Relaxed crystal structures

Ti2WC2N (P-3m1), relaxed in r2SCAN:
{"group": "P-3m1", "cell": {"a": 3.045, "c": 7.452}, "sites": [["W", "1a", 0, 0, 0], ["Ti", "2d", "1/3", "2/3", 0.6685], ["C", "2d", "1/3", "2/3", 0.1704], ["N", "1b", 0, 0, 0.5]]}

Ti2Mo (P6/mmm), relaxed in r2SCAN:
{"group": "P6/mmm", "cell": {"a": 4.633, "c": 2.636}, "sites": [["Mo", "1a", 0, 0, 0], ["Ti", "2d", "1/3", "2/3", 0.5]]}
